Relaxed structures from a DFT study of a free-standing (111) film of 4 cation layers cut from polar orthorhombic (Pca21) Hf0.5Zr0.5O2; polar axis c, Hf and Zr in alternate planes, with 4 H2O taken up on each face and 1 × (H⁺ taken off on the positive face and H⁺ added on the negative face) per 45 Å² cell

They can include metastable forms, forms that only their symmetry keeps from distorting, and reference structures, such as a clean host or a free molecule. Many lattices were held, and may come from another functional. Learned potentials proposed many of the starting structures, and made any amorphous part.

A film (16 H, 8 Hf, 40 O and 8 Zr atoms), relaxed in r2SCAN+rVV10:
72
Lattice="7.1419 0 0 3.5415 6.3552 0 0 0 30.1" pbc="T T F"
H 2.945 5.134 6.98
H 4.878 1.774 7.15
O 3.395 4.403 7.418
H 7.842 3.241 7.545
H 2.304 3.37 7.488
H 5.847 4.925 7.548
O 5.697 1.841 7.656
O 8.661 2.745 7.742
H 5.876 2.853 7.732
H 0.61 0.51 7.86
O 6.361 4.269 8.029
O 0.988 0.178 8.684
O 8.701 5.752 8.947
O 3.666 2.571 9.273
Zr 3.433 4.742 9.521
Hf 5.257 1.287 9.822
Zr 1.848 1.767 9.805
O 6.93 2.519 9.936
Hf 7.175 4.62 9.925
O 3.348 0.288 10.455
O 9.031 3.771 10.619
O 5.128 4.595 10.681
O 6.5 0.04 10.987
O 4.666 2.036 11.765
O 1.613 1.477 11.853
O 7.225 4.642 12.137
Zr 3.468 0.47 12.589
Zr 5.34 3.725 12.651
Hf 8.8 3.384 12.789
Hf 7.169 0.271 12.856
O 3.345 4.509 12.915
O 6.958 2.307 13.405
O 5.42 5.803 13.542
O 5.184 0.176 13.646
O 2.876 2.066 13.939
O 8.175 4.072 14.707
O 5.173 3.475 14.791
O 7.246 0.314 15.11
Zr 7.027 2.482 15.549
Zr 8.917 5.738 15.595
Hf 5.212 5.398 15.723
O 3.363 0.161 15.805
Hf 3.584 2.274 15.808
O 3.343 4.319 16.287
O 5.418 1.438 16.48
O 1.622 2.178 16.607
O 6.39 4.091 16.932
O 8.714 5.47 17.706
O 4.532 6.101 17.671
O 3.741 2.401 18.097
Zr 3.373 4.481 18.4
Hf 5.187 0.994 18.625
Zr 1.793 1.431 18.62
O 6.823 2.193 18.774
Hf 7.129 4.325 18.791
O 3.316 0.056 19.154
O 8.93 3.475 19.263
O 5.111 4.305 19.754
O 9.841 5.948 19.885
H 5.126 5.106 20.298
H 6.985 0.083 20.387
H 4.93 2.823 20.633
O 1.266 1.04 20.707
O 4.957 1.841 20.697
H 7.848 1.771 20.999
H 8.49 4.647 21.031
O 7.535 4.5 21.137
H 4.277 1.483 21.315
H 2.337 0.756 21.635
H 7.204 5.323 21.569
O 3.185 0.508 22.195
H 2.972 0.644 23.12

A film (16 H, 8 Hf, 40 O and 8 Zr atoms), relaxed in r2SCAN+rVV10:
72
Lattice="7.1419 0 0 3.5415 6.3552 0 0 0 30.3" pbc="T T F"
H 3.704 4.202 7.004
O 3.139 4.72 7.58
H 5.838 5.134 7.794
O 5.882 1.985 7.941
H 5.358 2.806 7.889
H 8.839 3.605 7.893
H 0.559 0.407 8.027
H 6.806 2.379 8.002
H 8.869 5.718 8.055
O 8.169 3.169 8.459
O 5.708 4.592 8.575
O 0.717 0.437 8.978
O 8.617 5.844 8.986
O 3.698 2.618 9.358
Zr 3.578 4.787 9.691
Zr 1.882 1.879 10.011
Hf 5.273 1.382 10.068
Hf 7.159 4.579 10.116
O 6.819 2.613 10.49
O 3.397 0.302 10.601
O 9.131 3.829 10.839
O 5.101 4.684 10.999
O 6.384 0.007 11.17
O 4.556 2.098 11.944
O 1.611 1.46 12.016
O 7.263 4.673 12.314
Zr 3.468 0.459 12.758
Zr 5.383 3.718 12.864
Hf 7.171 0.252 13.028
Hf 8.825 3.391 12.974
O 3.343 4.527 13.179
O 6.965 2.306 13.573
O 5.439 5.793 13.73
O 5.184 0.221 13.829
O 2.849 2.054 14.131
O 8.156 4.086 14.88
O 5.181 3.464 14.977
O 7.259 0.319 15.274
Zr 7.038 2.476 15.726
Zr 8.929 5.74 15.765
Hf 5.221 5.397 15.903
O 3.37 0.159 15.997
Hf 3.59 2.267 15.985
O 3.349 4.318 16.457
O 5.432 1.431 16.658
O 1.627 2.185 16.788
O 6.39 4.086 17.113
O 4.535 6.103 17.843
O 8.721 5.464 17.877
O 3.748 2.397 18.268
Zr 3.379 4.477 18.571
Hf 5.195 0.99 18.798
Zr 1.8 1.428 18.798
O 6.831 2.189 18.953
Hf 7.137 4.321 18.967
O 3.323 0.053 19.328
O 8.939 3.471 19.44
O 5.117 4.303 19.926
O 9.846 5.944 20.057
H 5.131 5.103 20.473
H 6.991 0.079 20.56
H 4.935 2.82 20.805
O 1.272 1.034 20.883
O 4.961 1.838 20.869
H 7.853 1.764 21.175
H 8.495 4.642 21.205
O 7.54 4.495 21.311
H 4.282 1.48 21.487
H 7.21 5.319 21.744
H 2.343 0.75 21.811
O 3.192 0.503 22.37
H 2.98 0.638 23.296

A film (16 H, 8 Hf, 40 O and 8 Zr atoms), relaxed in r2SCAN+rVV10:
72
Lattice="7.1419 0 0 3.5415 6.3552 0 0 0 30" pbc="T T F"
H 4.92 1.751 7.02
H 9.835 5.165 6.989
O 3.27 4.425 7.226
H 2.569 3.629 7.311
H 7.849 2.998 7.422
O 5.724 1.865 7.539
H 5.826 5.026 7.493
H 5.846 2.887 7.627
O 1.573 2.704 7.727
H 0.542 0.547 7.794
O 6.254 4.312 7.975
O 0.937 0.157 8.584
O 8.725 5.752 8.823
O 3.721 2.625 9.17
Zr 3.455 4.747 9.476
Zr 1.869 1.794 9.647
Hf 5.274 1.296 9.719
O 6.926 2.535 9.848
Hf 7.193 4.625 9.809
O 3.363 0.305 10.31
O 9.049 3.774 10.524
O 5.132 4.642 10.617
O 6.472 0.028 10.899
O 1.612 1.469 11.731
O 4.667 2.048 11.654
O 7.24 4.651 12.021
Zr 3.472 0.473 12.463
Zr 5.356 3.727 12.557
Hf 8.809 3.376 12.678
Hf 7.185 0.272 12.757
O 3.352 4.511 12.819
O 6.967 2.31 13.296
O 5.437 5.803 13.442
O 5.184 0.19 13.541
O 2.88 2.061 13.827
O 8.179 4.074 14.596
O 5.181 3.475 14.685
O 7.255 0.317 14.999
Zr 7.035 2.484 15.444
Zr 8.922 5.741 15.481
Hf 5.221 5.401 15.617
O 3.37 0.164 15.708
Hf 3.591 2.274 15.697
O 3.351 4.321 16.175
O 5.427 1.439 16.371
O 1.63 2.181 16.498
O 6.397 4.092 16.824
O 8.722 5.47 17.595
O 4.539 6.103 17.562
O 3.749 2.402 17.985
Zr 3.381 4.482 18.287
Hf 5.195 0.995 18.514
Zr 1.801 1.432 18.513
O 6.832 2.194 18.664
Hf 7.138 4.327 18.683
O 3.324 0.058 19.045
O 8.939 3.476 19.154
O 5.119 4.307 19.643
O 9.847 5.948 19.776
H 5.133 5.107 20.188
H 6.992 0.084 20.278
H 4.938 2.826 20.52
O 1.273 1.04 20.598
O 4.964 1.844 20.585
H 7.854 1.771 20.89
H 8.5 4.656 20.917
O 7.546 4.504 21.025
H 4.285 1.486 21.203
H 2.345 0.757 21.526
H 7.213 5.327 21.458
O 3.193 0.511 22.085
H 2.982 0.645 23.011
